Relaxed structures: Fm-3m Pt(110) on Pnma LaRhO3(100)

4 cells of Pt(110) on 1 of LaRhO3(100), with [1-10] along [001]; the film is strained by +0.1% and −0.9% in the plane and +0.8% along its normal. The learned potential PET-MAD placed the film on the substrate, for up to three pairs of terminations. DFT then relaxed up to 6 Å on each side of the interface, with the rest of the substrate held and the rest of the film rigid, and the same atoms of each slab alone.

The interface (La16O48Pt36Rh16), relaxed in r2SCAN+rVV10:
116
Lattice="5.5137 0 0 0 7.8813 0 0 0 48" pbc="T T F"
O 4.577 0.152 6.668
O 4.574 3.784 6.67
La 5.465 5.908 7.31
O 2.372 1.965 7.481
Rh 2.915 0.082 7.718
Rh 2.913 3.846 7.719
La 5.485 1.969 7.823
O 3.226 5.907 7.761
O 1.098 4.309 8.754
O 1.102 7.502 8.758
O 3.773 0.321 9.488
O 3.771 3.627 9.491
La 2.617 5.912 10.147
O 0.523 1.97 10.237
Rh 0.001 0.001 10.463
Rh 0.002 3.937 10.464
O 4.974 5.91 10.618
La 2.795 1.972 10.882
O 1.662 4.318 11.655
O 1.657 7.504 11.659
O 4.436 0.39 12.217
O 4.436 3.55 12.217
La 0.083 5.911 13.016
O 2.22 1.97 13.232
Rh 2.757 0 13.363
Rh 2.757 3.941 13.363
O 3.294 5.911 13.494
La 5.431 1.97 13.71
O 1.078 4.331 14.509
O 1.078 7.491 14.509
O 3.834 0.39 15.077
O 3.834 3.55 15.077
La 2.674 5.911 15.876
O 0.537 1.97 16.093
Rh 0 0 16.223
Rh 0 3.941 16.223
O 4.977 5.911 16.354
La 2.84 1.97 16.57
O 1.679 4.331 17.369
O 1.679 7.491 17.369
O 4.436 0.39 17.938
O 4.436 3.55 17.938
La 0.083 5.911 18.736
O 2.22 1.97 18.953
Rh 2.757 0 19.084
Rh 2.757 3.941 19.084
O 3.294 5.911 19.215
La 5.431 1.97 19.431
O 1.078 4.331 20.23
O 1.078 7.491 20.23
O 3.834 0.39 20.798
O 3.834 3.55 20.798
La 2.674 5.911 21.597
O 0.537 1.97 21.813
Rh 0 0 21.944
Rh 0 3.941 21.944
O 4.977 5.911 22.075
La 2.84 1.97 22.291
O 1.679 4.331 23.09
O 1.679 7.491 23.09
O 4.423 0.383 23.644
O 4.424 3.556 23.644
La 0.04 5.909 24.51
O 2.2 1.969 24.655
Rh 2.725 0.015 24.792
Rh 2.725 3.923 24.792
O 3.212 5.909 24.923
La 5.399 1.969 25.176
O 1.039 4.228 25.861
O 1.038 7.591 25.86
O 3.769 0.398 26.544
O 3.769 3.536 26.544
La 2.739 5.907 27.284
O 5.088 5.907 27.359
O 0.421 1.967 27.583
Rh 5.46 3.966 27.707
Rh 5.459 7.848 27.706
La 2.799 1.967 28.017
O 1.706 4.162 28.52
O 1.706 7.654 28.518
Pt 4.594 0.001 30.23
Pt 4.594 3.917 30.231
Pt 1.813 3.95 30.467
Pt 1.814 7.846 30.466
Pt 0.429 1.957 31.637
Pt 3.232 1.958 31.602
Pt 3.249 5.899 31.602
Pt 0.422 5.899 31.656
Pt 4.59 3.922 33.029
Pt 4.59 7.874 33.029
Pt 1.843 3.926 33.066
Pt 1.843 7.869 33.066
Pt 0.455 1.956 34.465
Pt 3.222 1.956 34.453
Pt 0.456 5.897 34.466
Pt 3.223 5.897 34.452
Pt 1.836 3.927 35.862
Pt 4.593 3.927 35.862
Pt 1.836 7.867 35.862
Pt 4.593 7.867 35.862
Pt 0.46 1.957 37.234
Pt 3.217 1.957 37.234
Pt 0.46 5.898 37.234
Pt 3.217 5.898 37.234
Pt 1.84 3.929 38.629
Pt 4.597 3.929 38.629
Pt 1.84 7.869 38.629
Pt 4.597 7.869 38.629
Pt 0.465 1.957 40.13
Pt 3.222 1.957 40.13
Pt 0.465 5.898 40.13
Pt 3.222 5.898 40.13
Pt 1.847 3.928 41.32
Pt 4.604 3.928 41.32
Pt 1.847 7.869 41.32
Pt 4.604 7.869 41.32

The strained slab of Fm-3m Pt(110) alone (Pt36), relaxed in r2SCAN+rVV10:
36
Lattice="5.5137 0 0 0 7.8813 0 0 0 24" pbc="T T F"
Pt 1.833 3.918 6.571
Pt 4.59 3.918 6.571
Pt 1.833 7.86 6.571
Pt 4.59 7.86 6.571
Pt 0.452 1.948 7.761
Pt 3.209 1.948 7.761
Pt 0.452 5.889 7.758
Pt 3.209 5.889 7.758
Pt 1.825 3.918 9.254
Pt 4.582 3.918 9.254
Pt 1.825 7.858 9.254
Pt 4.582 7.858 9.254
Pt 0.444 1.947 10.616
Pt 3.201 1.947 10.616
Pt 0.444 5.888 10.615
Pt 3.201 5.888 10.615
Pt 1.823 3.917 12.008
Pt 4.579 3.917 12.008
Pt 1.823 7.858 12.008
Pt 4.579 7.858 12.008
Pt 0.446 1.948 13.38
Pt 3.203 1.948 13.38
Pt 0.446 5.888 13.38
Pt 3.203 5.888 13.38
Pt 1.826 3.919 14.774
Pt 4.583 3.919 14.774
Pt 1.826 7.86 14.774
Pt 4.583 7.86 14.774
Pt 0.451 1.948 16.276
Pt 3.208 1.948 16.276
Pt 0.451 5.889 16.276
Pt 3.208 5.889 16.276
Pt 1.833 3.919 17.466
Pt 4.59 3.919 17.466
Pt 1.833 7.859 17.466
Pt 4.59 7.859 17.466

The interface (La16O48Pt36Rh16), relaxed in r2SCAN+rVV10:
116
Lattice="5.5137 0 0 0 7.8813 0 0 0 48" pbc="T T F"
O 0.769 3.782 6.69
O 4.546 7.867 6.702
O 2.494 1.834 7.385
La 5.409 5.768 7.513
La 5.453 1.83 7.781
Rh 2.443 3.696 7.836
O 3.092 5.752 7.814
Rh 2.888 7.808 7.773
O 1.068 7.503 8.781
O 1.229 4.506 9.13
O 4.052 3.386 9.191
O 3.78 0.299 9.515
O 0.588 1.946 10.257
La 2.694 5.976 10.29
Rh 0.016 0.002 10.514
Rh 0.024 3.881 10.556
O 5.002 5.882 10.666
La 2.872 2.018 10.873
O 1.665 4.33 11.736
O 1.663 7.54 11.706
O 4.436 0.39 12.266
O 4.436 3.55 12.266
La 0.083 5.911 13.065
O 2.22 1.97 13.281
Rh 2.757 0 13.412
Rh 2.757 3.941 13.412
O 3.294 5.911 13.543
La 5.431 1.97 13.759
O 1.078 4.331 14.558
O 1.078 7.491 14.558
O 3.834 0.39 15.127
O 3.834 3.55 15.127
La 2.674 5.911 15.925
O 0.537 1.97 16.142
Rh 0 0 16.273
Rh 0 3.941 16.273
O 4.977 5.911 16.403
La 2.84 1.97 16.62
O 1.679 4.331 17.419
O 1.679 7.491 17.419
O 4.436 0.39 17.987
O 4.436 3.55 17.987
La 0.083 5.911 18.786
O 2.22 1.97 19.002
Rh 2.757 0 19.133
Rh 2.757 3.941 19.133
O 3.294 5.911 19.264
La 5.431 1.97 19.48
O 1.078 4.331 20.279
O 1.078 7.491 20.279
O 3.834 0.39 20.848
O 3.834 3.55 20.848
La 2.674 5.911 21.646
O 0.537 1.97 21.863
Rh 0 0 21.993
Rh 0 3.941 21.993
O 4.977 5.911 22.124
La 2.84 1.97 22.341
O 1.679 4.331 23.139
O 1.679 7.491 23.139
O 4.431 0.39 23.693
O 4.441 3.553 23.685
La 0.071 5.886 24.57
Rh 2.733 0.014 24.82
O 2.224 1.98 24.759
Rh 2.772 3.937 24.839
O 3.253 5.919 24.925
La 5.415 1.972 25.219
O 1.049 7.592 25.913
O 1.159 4.281 26.053
O 3.9 3.532 26.483
O 3.767 0.379 26.569
La 2.696 5.949 27.285
O 5.074 5.929 27.446
O 0.381 2.006 27.638
Rh 5.424 7.865 27.766
La 2.721 1.972 27.908
Rh 0.003 4.023 27.886
O 1.644 7.652 28.588
O 2.873 4.192 28.88
Pt 1.343 4.279 30.124
Pt 4.327 3.993 30.225
Pt 4.418 0.184 30.259
Pt 1.609 0.177 30.492
Pt 2.961 2.157 31.628
Pt 2.967 6.058 31.61
Pt 0.2 2.187 31.659
Pt 0.168 6.06 31.685
Pt 4.333 0.157 33.039
Pt 1.585 4.115 33.031
Pt 4.324 4.104 33.032
Pt 1.581 0.188 33.084
Pt 2.958 2.149 34.45
Pt 2.956 6.073 34.446
Pt 0.194 2.143 34.459
Pt 0.197 6.084 34.462
Pt 1.572 0.174 35.852
Pt 4.329 0.174 35.852
Pt 1.572 4.115 35.852
Pt 4.329 4.115 35.852
Pt 0.195 2.145 37.225
Pt 2.952 2.145 37.225
Pt 0.195 6.086 37.225
Pt 2.952 6.086 37.225
Pt 1.575 0.176 38.619
Pt 4.332 0.176 38.619
Pt 1.575 4.117 38.619
Pt 4.332 4.117 38.619
Pt 0.201 2.145 40.121
Pt 2.957 2.145 40.121
Pt 0.201 6.086 40.121
Pt 2.957 6.086 40.121
Pt 1.583 0.175 41.311
Pt 4.34 0.175 41.311
Pt 1.583 4.116 41.311
Pt 4.34 4.116 41.311
